Relaxed structures: P6322 SrTa4O11(11-20) on F-43m GaAs(110)

1 cell of SrTa4O11(11-20) on 6 of GaAs(110), with [1-100] along [001]; the film is strained by +4.5% and −2.9% in the plane and −1.2% along its normal. The learned potential PET-MAD placed the film on the substrate, for up to three pairs of terminations. DFT then relaxed up to 6 Å on each side of the interface, with the rest of the substrate held and the rest of the film rigid, and the same atoms of each slab alone.

The strained slab of P6322 SrTa4O11(11-20) alone (132 O, 12 Sr and 48 Ta atoms), relaxed in r2SCAN+rVV10:
192
Lattice="0 11.2994 0 -11.9848 0 0 0 0 33.6" pbc="T T F"
O -4.187 2.211 7.197
O -10.838 5.225 7.173
O -0.896 8.848 7.221
O -7.613 0.619 7.272
Ta -5.884 1.381 7.867
Sr -8.99 3.561 8.1
Sr -2.754 10.502 8.1
O -5.157 10.99 8.182
O -6.499 3.141 8.321
O -11.521 3.016 8.355
Ta -2.955 3.092 8.412
O -1.77 4.537 8.372
O -0.315 11.068 8.424
O -10.039 9.543 8.457
Ta -8.88 11.014 8.467
Ta -11.72 5.103 8.687
O -5.713 5.953 8.742
O -9.883 1.193 8.826
Ta -0.073 8.921 8.774
O -1.959 1.635 8.874
O -11.92 6.999 9.027
O -6.099 8.774 9.116
Ta -11.908 1.406 9.303
O -10.098 4.973 9.728
O -1.737 9.057 9.732
O -5.905 1.314 9.784
O -4.005 3.422 9.86
O -7.904 10.737 9.961
Ta -5.924 7.116 10.055
Ta -5.792 10.49 10.296
Ta -6.066 3.404 10.376
O -7.905 3.769 10.353
O -3.934 10.254 10.366
O -7.789 6.614 10.593
O -4.053 7.447 10.616
O -11.37 0.216 10.753
O -0.349 2.589 10.79
O -11.485 8.716 11.173
O -5.553 5.044 11.256
Ta -8.933 5.209 11.329
O -0.349 5.23 11.269
Ta -2.894 8.847 11.345
Sr -2.963 5.26 11.373
Sr -8.924 8.793 11.353
O -6.358 8.967 11.428
O -5.835 0.05 12.047
O -10.001 6.641 12.03
O -1.836 7.361 11.988
O -6.048 2.629 12.063
O -10.084 3.821 12.219
Ta -11.908 7.062 12.153
O -1.712 10.228 12.187
Ta -11.97 3.501 12.385
Ta -11.874 10.804 12.404
O -1.856 3.512 12.85
O -7.815 4.898 12.896
O -5.894 6.962 12.914
O -4.018 9.092 12.914
O -10.053 10.437 12.864
O -11.944 1.358 13.03
Ta -5.937 5.035 13.401
Ta -5.932 8.917 13.401
O -4.075 4.491 13.485
O -7.791 9.466 13.486
Ta -5.934 1.328 13.625
O 0 5.708 13.7
O -11.866 8.247 13.699
O -7.829 0.981 13.794
O -4.039 1.675 13.794
O -11.536 3.233 14.424
Sr -8.93 3.176 14.431
O -6.326 3.23 14.432
Ta -2.939 3.19 14.425
O -5.542 10.728 14.433
O -0.333 10.724 14.424
Ta -8.931 10.769 14.427
Sr -2.938 10.781 14.433
O -10.036 0.973 15.072
O -1.83 1.688 15.075
Ta -11.927 1.328 15.234
O -5.919 5.706 15.159
O -5.944 8.253 15.163
O -1.8 4.486 15.382
O -10.07 9.473 15.383
Ta -11.93 5.034 15.458
Ta -11.922 8.92 15.458
O -5.933 1.329 15.897
O -10.05 4.898 15.908
O -1.817 9.057 15.908
O -4.065 3.409 16.029
O -7.806 10.55 16.032
O -11.927 6.979 16.051
Ta -5.932 3.267 16.485
Ta -5.937 10.685 16.485
O -7.791 3.817 16.571
O -4.075 10.141 16.57
Ta -5.934 6.977 16.71
O 0 0.058 16.785
O -11.866 2.598 16.784
O -7.829 6.631 16.878
O -4.039 7.325 16.878
Ta -8.931 5.12 17.512
O -5.542 5.078 17.517
Sr -2.938 5.131 17.517
O -0.333 5.074 17.509
Sr -8.93 8.826 17.516
Ta -2.939 8.839 17.51
O -11.536 8.883 17.509
O -6.326 8.88 17.517
O -5.919 0.056 18.244
O -5.944 2.603 18.247
O -10.036 6.623 18.157
O -1.83 7.338 18.159
Ta -11.927 6.977 18.319
Ta -11.922 3.27 18.542
O -10.07 3.823 18.467
O -1.8 10.136 18.467
Ta -11.93 10.684 18.543
O -1.817 3.407 18.992
O -5.933 6.978 18.981
O -10.05 10.547 18.992
O -11.927 1.329 19.136
O -7.806 4.901 19.117
O -4.065 9.059 19.113
Ta -5.937 5.035 19.57
Ta -5.932 8.917 19.57
O -4.075 4.491 19.654
O -7.791 9.466 19.655
Ta -5.934 1.328 19.794
O 0 5.708 19.869
O -11.866 8.247 19.868
O -7.829 0.981 19.962
O -4.039 1.675 19.963
O -11.492 3.236 20.566
Ta -2.953 3.195 20.633
O -0.377 10.721 20.566
Ta -8.918 10.759 20.634
Sr -8.88 3.232 20.684
O -6.316 3.177 20.678
Sr -2.988 10.723 20.684
O -5.552 10.781 20.675
O -10.032 1.006 21.178
O -1.833 1.655 21.183
O -6.047 5.742 21.285
O -5.822 8.219 21.291
Ta -11.926 1.327 21.353
O -1.812 4.464 21.596
Ta -11.917 4.921 21.587
Ta -11.94 9.033 21.586
O -10.061 9.497 21.595
O -11.925 6.978 22.057
O -10.09 4.875 22.245
O -1.779 9.078 22.241
O -4.046 3.323 22.252
O -7.824 10.632 22.254
O -5.935 1.325 22.477
O -11.851 0.015 22.847
O -0.011 2.644 22.846
Ta -5.897 3.222 22.811
Ta -5.936 6.976 22.821
Ta -5.971 10.725 22.807
O -7.775 3.808 22.946
O -4.093 10.14 22.941
O -7.838 6.535 23.214
O -4.032 7.415 23.214
O -5.33 5.15 23.513
O -6.542 8.801 23.516
O -0.351 5.118 23.614
O -11.516 8.838 23.61
Ta -8.938 5.067 23.956
Ta -11.924 6.977 23.985
Ta -2.933 8.884 23.955
Sr -2.859 5.066 24.15
Sr -9.015 8.895 24.151
O -10.188 6.618 24.628
O -1.677 7.341 24.627
Ta -11.915 3.107 24.683
O -5.823 3.099 24.683
Ta -11.943 10.845 24.683
O -6.043 10.85 24.68
O -10.215 3.896 24.893
O -1.662 10.068 24.887
O -5.933 6.975 25.025
O -11.922 1.326 25.347
Ta -5.942 4.99 25.379
Ta -5.93 8.96 25.38
O -1.387 3.741 25.501
O -10.497 10.199 25.511
O -7.874 4.957 25.554
O -3.997 8.99 25.551
O -4.524 4.96 26.416
O -7.348 8.989 26.418

The interface (72 As, 72 Ga, 132 O, 12 Sr and 48 Ta atoms), relaxed in r2SCAN+rVV10:
336
Lattice="0 11.2994 0 -11.9848 0 0 0 0 56" pbc="T T F"
As -7.998 1.229 6.655
As -4.003 1.229 6.655
As -0.008 1.229 6.655
As -7.998 6.878 6.655
As -4.003 6.878 6.655
As -0.008 6.878 6.655
Ga -9.995 2.421 7.324
Ga -6 2.421 7.324
Ga -2.005 2.421 7.324
Ga -9.995 8.071 7.324
Ga -6 8.071 7.324
Ga -2.005 8.071 7.324
Ga -7.991 0.015 8.808
Ga -3.996 0.015 8.808
Ga -0.001 0.015 8.808
Ga -7.991 5.665 8.808
Ga -3.996 5.665 8.808
Ga -0.001 5.665 8.808
As -9.99 4.246 8.908
As -5.995 4.246 8.908
As -2 4.246 8.908
As -9.99 9.896 8.908
As -5.995 9.896 8.908
As -2 9.896 8.908
As -7.991 1.387 10.874
As -3.996 1.387 10.874
As -0.001 1.387 10.874
Ga -9.987 2.811 10.906
Ga -5.992 2.811 10.906
Ga -1.998 2.811 10.906
As -7.991 7.037 10.874
As -3.996 7.037 10.874
As -0.001 7.037 10.874
Ga -9.987 8.46 10.906
Ga -5.992 8.46 10.906
Ga -1.998 8.46 10.906
Ga -7.99 0 12.887
Ga -3.995 0 12.887
Ga 0 0 12.887
As -9.987 4.237 12.887
As -5.992 4.237 12.887
As -1.997 4.237 12.887
Ga -7.99 5.65 12.887
Ga -3.995 5.65 12.887
Ga 0 5.65 12.887
As -9.987 9.887 12.887
As -5.992 9.887 12.887
As -1.997 9.887 12.887
As -7.99 1.412 14.885
As -3.995 1.412 14.885
As 0 1.412 14.885
Ga -9.987 2.825 14.885
Ga -5.992 2.825 14.885
Ga -1.997 2.825 14.885
As -7.99 7.062 14.885
As -3.995 7.062 14.885
As 0 7.062 14.885
Ga -9.987 8.475 14.885
Ga -5.992 8.475 14.885
Ga -1.997 8.475 14.885
Ga -7.99 0 16.882
Ga -3.995 0 16.882
Ga 0 0 16.882
As -9.987 4.237 16.882
As -5.992 4.237 16.882
As -1.997 4.237 16.882
Ga -7.99 5.65 16.882
Ga -3.995 5.65 16.882
Ga 0 5.65 16.882
As -9.987 9.887 16.882
As -5.992 9.887 16.882
As -1.997 9.887 16.882
As -7.99 1.412 18.88
As -3.995 1.412 18.88
As 0 1.412 18.88
Ga -9.987 2.825 18.88
Ga -5.992 2.825 18.88
Ga -1.997 2.825 18.88
As -7.99 7.062 18.88
As -3.995 7.062 18.88
As 0 7.062 18.88
Ga -9.987 8.475 18.88
Ga -5.992 8.475 18.88
Ga -1.997 8.475 18.88
Ga -7.99 0 20.877
Ga -3.995 0 20.877
Ga 0 0 20.877
As -9.987 4.237 20.877
As -5.992 4.237 20.877
As -1.997 4.237 20.877
Ga -7.99 5.65 20.877
Ga -3.995 5.65 20.877
Ga 0 5.65 20.877
As -9.987 9.887 20.877
As -5.992 9.887 20.877
As -1.997 9.887 20.877
As -7.99 1.412 22.875
As -3.995 1.412 22.875
As 0 1.412 22.875
Ga -9.987 2.825 22.875
Ga -5.992 2.825 22.875
Ga -1.997 2.825 22.875
As -7.99 7.062 22.875
As -3.995 7.062 22.875
As 0 7.062 22.875
Ga -9.987 8.475 22.875
Ga -5.992 8.475 22.875
Ga -1.997 8.475 22.875
Ga -11.982 5.571 24.804
As -9.963 9.939 24.821
Ga -11.975 0.02 24.866
Ga -7.944 0.041 24.915
Ga -3.989 0.025 24.875
As -9.961 4.19 24.904
As -5.992 4.192 24.9
As -1.999 4.189 24.895
Ga -7.969 5.635 24.861
Ga -4 5.62 24.871
As -5.971 9.883 24.92
As -1.989 9.911 24.85
As -0.025 6.995 26.744
Ga -10.056 8.394 26.669
As -7.974 7.133 26.841
Ga -1.993 8.426 26.78
As -11.928 1.427 26.903
As -3.942 1.496 26.875
As -3.974 7.037 26.864
As -7.963 1.381 26.983
Ga -9.92 2.891 27.029
Ga -5.986 2.874 27.005
Ga -1.916 2.909 27.018
Ga -5.925 8.499 26.977
Ga -7.986 5.33 28.442
Ga -0.095 10.854 28.418
Ga -3.969 10.958 28.403
Ga -11.938 5.545 28.699
Ga -3.832 5.484 28.749
As -10.014 9.549 28.824
Ga -7.95 10.998 28.798
As -2.039 9.603 28.925
As -5.961 4.225 29.034
As -1.875 4.095 29.13
As -9.957 4.151 29.13
As -5.868 9.717 29.172
O -11.851 7.053 30.035
O -8.663 0.411 30.46
O -3.598 6.498 30.522
O -0.331 0.349 31.041
Ta -10.411 7.679 31.035
O -8.535 7.59 31.118
Ta -10.383 0.312 31.169
O -5.998 1.652 31.2
O -4.3 4.003 31.481
O -2.784 1.331 31.606
Sr -1.709 7.746 31.626
O -10.543 9.62 31.617
O -10.347 2.156 31.83
Ta -4.454 2.179 31.917
O -10.409 5.79 31.912
Ta -4.691 5.818 31.889
O -6.44 6.341 31.854
O -2.74 9.991 31.963
O -6.361 9.224 32.206
Ta -4.508 9.579 32.506
Ta -1.506 0.266 32.614
Sr -7.397 0.264 32.677
Ta -7.556 7.74 32.813
O -4.072 7.65 32.801
O -4.873 0.123 32.934
O -11.265 7.775 32.856
O -10.005 0.124 33.065
O -0.495 10.075 33.371
O -8.703 9.163 33.454
O -0.373 1.571 33.577
Ta -10.473 2.149 33.724
O -4.547 2.6 33.749
Ta -10.643 9.551 33.728
O -4.489 5.345 33.763
Ta -10.579 5.998 33.758
O -8.682 6.489 33.799
O -10.497 4.002 34.057
O -2.645 0.418 34.309
O -8.616 1.932 34.291
O -0.437 5.864 34.3
O -6.338 7.492 34.377
O -4.395 9.52 34.42
Ta -4.462 0.298 34.972
O -6.356 0.738 34.983
O -2.636 7.051 34.998
Ta -4.479 7.474 34.954
Ta -4.509 3.93 35.216
O -10.563 8.143 35.156
O -10.626 10.702 35.299
O -6.404 3.545 35.372
O -2.621 4.22 35.35
O -10.871 2.027 35.846
Ta -7.521 2.03 35.928
Sr -1.465 2.019 35.89
O -10.139 5.731 35.923
Sr -7.555 5.755 35.907
Ta -1.498 5.755 35.904
O -4.076 1.986 35.996
O -4.963 5.793 36.011
O -8.62 3.522 36.592
O -0.414 4.237 36.594
O -4.503 8.255 36.679
O -4.527 10.802 36.682
Ta -10.511 3.877 36.753
O -8.654 0.722 36.902
O -0.383 7.035 36.902
Ta -10.506 0.169 36.977
Ta -10.514 7.583 36.978
O -0.401 0.306 37.427
O -4.517 3.877 37.416
O -8.634 7.446 37.427
O -2.649 5.958 37.548
O -6.39 1.8 37.552
O -10.511 9.527 37.571
Ta -4.521 1.934 38.004
Ta -4.516 5.816 38.005
O -2.659 1.39 38.089
O -6.374 6.365 38.09
Ta -4.518 9.526 38.229
O -10.569 2.607 38.304
O -10.45 5.147 38.303
O -6.413 9.179 38.397
O -2.623 9.874 38.398
O -10.119 0.132 39.028
Sr -7.514 0.075 39.035
O -4.91 0.129 39.036
Ta -1.523 0.089 39.029
O -10.901 7.623 39.028
O -4.126 7.627 39.037
Ta -7.515 7.668 39.031
Sr -1.522 7.68 39.037
O -8.62 9.172 39.676
O -0.414 9.886 39.678
O -4.503 2.605 39.763
O -4.527 5.152 39.767
Ta -10.511 9.526 39.838
O -0.383 1.385 39.986
O -8.654 6.372 39.987
Ta -10.514 1.933 40.062
Ta -10.506 5.819 40.062
O -8.634 1.797 40.511
O -0.401 5.956 40.512
O -4.517 9.527 40.5
O -2.649 0.309 40.633
O -6.39 7.449 40.636
O -10.511 3.878 40.655
Ta -4.516 0.166 41.089
Ta -4.521 7.584 41.089
O -6.374 0.716 41.175
O -2.659 7.04 41.173
Ta -4.518 3.876 41.313
O -10.569 8.256 41.389
O -10.45 10.796 41.387
O -6.413 3.53 41.482
O -2.623 4.224 41.482
O -10.901 1.973 42.113
Ta -7.515 2.019 42.115
O -4.126 1.977 42.121
Sr -1.522 2.03 42.121
Sr -7.514 5.725 42.12
Ta -1.523 5.739 42.114
O -10.119 5.782 42.113
O -4.91 5.779 42.121
O -8.62 3.522 42.761
O -0.414 4.237 42.763
O -4.503 8.255 42.848
Ta -10.511 3.877 42.922
O -4.527 10.802 42.851
Ta -10.506 0.169 43.146
O -8.654 0.722 43.071
O -0.383 7.035 43.071
Ta -10.514 7.583 43.147
O -0.401 0.306 43.596
O -4.517 3.877 43.585
O -8.634 7.446 43.596
O -6.39 1.8 43.721
O -2.649 5.958 43.717
O -10.511 9.527 43.74
Ta -4.543 1.86 44.182
Ta -4.49 5.824 44.176
O -2.665 1.419 44.292
O -6.354 6.328 44.293
Ta -4.514 9.508 44.393
O -10.629 2.582 44.528
O -10.39 5.173 44.526
O -6.417 9.181 44.546
O -2.613 9.87 44.536
O -10.08 0.194 45.145
O -10.945 7.556 45.136
Sr -7.503 0.013 45.166
Ta -1.535 0.031 45.174
Ta -7.493 7.708 45.173
Sr -1.533 7.732 45.169
O -4.934 0.02 45.282
O -4.092 7.742 45.289
O -4.876 2.656 45.834
O -4.134 5.084 45.848
O -8.618 9.139 45.871
O -0.41 9.904 45.876
O -0.506 1.415 46.198
Ta -10.646 1.712 46.225
Ta -10.373 6.046 46.233
O -8.525 6.33 46.195
Ta -10.506 9.514 46.355
O -8.578 1.848 46.665
O -0.459 5.889 46.663
O -2.719 0.308 46.764
O -10.511 3.88 46.761
O -6.311 7.427 46.763
Ta -4.511 3.862 47.328
O -10.612 8.005 47.435
O -4.524 9.522 47.376
O -10.392 10.994 47.456
O -6.55 3.663 47.699
O -2.475 4.059 47.705
Ta -4.68 7.615 47.749
Ta -4.348 0.126 47.756
O -6.39 0.718 48.093
Ta -7.543 2.188 48.11
Ta -1.491 5.542 48.107
O -2.643 7.013 48.092
O -4.147 2.235 48.25
O -4.884 5.487 48.249
O -11.171 2.129 48.304
O -9.833 5.609 48.315
Sr -1.633 1.665 48.439
Sr -7.386 6.054 48.434
Ta -10.508 3.872 48.663
O -8.789 3.091 49.317
O -0.242 4.649 49.318
O -5.544 7.777 49.27
O -3.48 11.25 49.274

The strained slab of P6322 SrTa4O11(11-20) alone (132 O, 12 Sr and 48 Ta atoms), relaxed in r2SCAN+rVV10:
192
Lattice="0 11.2994 0 -11.9848 0 0 0 0 33.6" pbc="T T F"
O -9.476 0.228 7.062
O -11.91 7.501 7.44
O -0.496 0.204 8.286
O -8.544 7.491 8.304
Ta -10.57 0.192 8.403
O -3.013 6.209 8.388
O -6.056 1.429 8.476
O -4.534 3.822 8.521
Ta -10.488 7.511 8.465
O -10.469 9.5 8.831
O -2.818 1.26 8.979
O -6.201 6.409 8.963
Ta -4.533 2.042 9.183
O -10.366 2.06 9.152
O -10.601 5.623 9.151
Ta -4.501 5.607 9.166
O -6.251 9.133 9.258
O -2.734 9.843 9.251
Sr -1.569 7.564 9.75
Ta -1.529 0.101 9.902
Ta -7.48 7.576 9.884
Ta -4.491 9.478 9.857
Sr -7.397 0.085 9.97
O -4.092 7.623 10.23
O -9.852 0.019 10.292
O -4.875 0.042 10.252
O -11.076 7.669 10.334
O -0.398 9.943 10.636
O -8.57 9.047 10.663
O -0.337 1.364 10.889
O -8.639 6.309 10.892
Ta -10.438 1.907 11.02
O -4.553 2.517 11.013
O -4.421 5.141 10.997
Ta -10.513 5.717 11.022
Ta -10.476 9.507 11.011
O -10.461 3.826 11.357
O -2.632 0.297 11.631
O -8.576 1.842 11.603
O -0.385 5.826 11.586
O -6.327 7.387 11.615
O -4.484 9.489 11.775
Ta -4.455 0.252 12.267
O -6.348 0.689 12.285
O -2.619 6.995 12.261
Ta -4.509 7.442 12.262
Ta -4.481 3.847 12.508
O -10.547 10.772 12.537
O -10.407 8.277 12.566
O -6.378 3.516 12.662
O -2.588 4.182 12.665
O -10.856 2.005 13.178
Ta -7.494 1.994 13.224
Sr -1.429 1.962 13.168
O -10.1 5.698 13.17
Sr -7.532 5.746 13.163
Ta -1.474 5.718 13.212
O -4.044 1.952 13.283
O -4.92 5.744 13.279
O -8.585 3.495 13.891
O -0.379 4.21 13.893
O -4.468 8.228 13.978
O -4.493 10.775 13.982
Ta -10.476 3.85 14.053
O -8.619 0.695 14.202
O -0.349 7.008 14.201
Ta -10.472 0.142 14.277
Ta -10.479 7.556 14.277
O -0.366 0.28 14.726
O -4.482 3.851 14.715
O -8.599 7.42 14.726
O -2.614 5.931 14.847
O -6.355 1.773 14.851
O -10.476 9.501 14.87
Ta -4.487 1.908 15.304
Ta -4.481 5.789 15.304
O -2.625 1.363 15.388
O -6.34 6.339 15.389
Ta -4.483 9.499 15.528
O -10.534 2.58 15.603
O -10.415 5.12 15.602
O -6.378 9.153 15.697
O -2.588 9.847 15.697
Sr -7.479 0.048 16.334
O -10.085 0.105 16.328
O -4.876 0.102 16.336
Ta -1.488 0.062 16.329
O -10.867 7.596 16.328
Ta -7.48 7.642 16.33
O -4.091 7.6 16.336
Sr -1.487 7.653 16.336
O -8.585 9.145 16.976
O -0.379 9.86 16.978
O -4.468 2.578 17.063
O -4.493 5.125 17.066
Ta -10.476 9.499 17.137
O -0.349 1.358 17.286
O -8.619 6.345 17.286
Ta -10.479 1.907 17.361
Ta -10.472 5.792 17.361
O -8.599 1.77 17.811
O -0.366 5.929 17.811
O -4.482 9.5 17.8
O -2.614 0.282 17.932
O -6.355 7.422 17.936
O -10.476 3.851 17.955
Ta -4.481 0.139 18.388
Ta -4.487 7.557 18.388
O -6.34 0.689 18.474
O -2.625 7.013 18.473
Ta -4.483 3.849 18.613
O -10.534 8.23 18.688
O -10.415 10.769 18.687
O -6.378 3.503 18.781
O -2.588 4.197 18.782
O -10.867 1.946 19.412
Ta -7.48 1.992 19.415
O -4.091 1.95 19.421
Sr -1.487 2.003 19.421
Sr -7.479 5.698 19.419
Ta -1.488 5.712 19.413
O -10.085 5.755 19.412
O -4.876 5.752 19.42
O -8.585 3.495 20.06
O -0.379 4.21 20.062
O -4.468 8.228 20.147
Ta -10.476 3.85 20.222
O -4.493 10.775 20.151
Ta -10.472 0.142 20.445
O -8.619 0.695 20.37
O -0.349 7.008 20.37
Ta -10.479 7.556 20.446
O -0.366 0.28 20.895
O -4.482 3.851 20.884
O -8.599 7.42 20.895
O -6.355 1.773 21.02
O -2.614 5.931 21.016
O -10.476 9.501 21.039
Ta -4.508 1.833 21.481
Ta -4.456 5.797 21.475
O -2.631 1.392 21.592
O -6.319 6.301 21.592
Ta -4.479 9.481 21.693
O -10.595 2.555 21.827
O -10.356 5.146 21.826
O -6.383 9.154 21.846
O -2.578 9.844 21.836
O -10.045 0.168 22.444
O -10.911 7.529 22.436
Ta -1.5 0.004 22.474
Ta -7.458 7.681 22.472
Sr -1.499 7.706 22.468
Sr -7.469 11.285 22.465
O -4.058 7.716 22.588
O -4.9 11.293 22.582
O -4.842 2.629 23.133
O -4.099 5.057 23.147
O -8.584 9.112 23.171
O -0.375 9.877 23.176
O -0.472 1.388 23.498
Ta -10.611 1.685 23.524
Ta -10.338 6.019 23.533
O -8.491 6.303 23.494
Ta -10.472 9.487 23.655
O -8.544 1.822 23.965
O -0.424 5.862 23.963
O -2.684 0.281 24.063
O -10.477 3.853 24.061
O -6.276 7.4 24.063
Ta -4.477 3.835 24.628
O -10.578 7.978 24.735
O -4.489 9.495 24.675
O -10.357 10.967 24.755
O -6.515 3.636 24.998
O -2.44 4.032 25.004
Ta -4.646 7.588 25.048
Ta -4.313 0.099 25.055
O -6.356 0.691 25.393
Ta -7.508 2.162 25.41
Ta -1.456 5.515 25.407
O -2.608 6.987 25.391
O -4.112 2.208 25.549
O -4.85 5.46 25.548
O -11.137 2.102 25.604
O -9.799 5.582 25.614
Sr -1.598 1.639 25.739
Sr -7.352 6.027 25.733
Ta -10.473 3.846 25.962
O -8.755 3.065 26.616
O -0.207 4.622 26.617
O -5.51 7.75 26.57
O -3.445 11.223 26.573
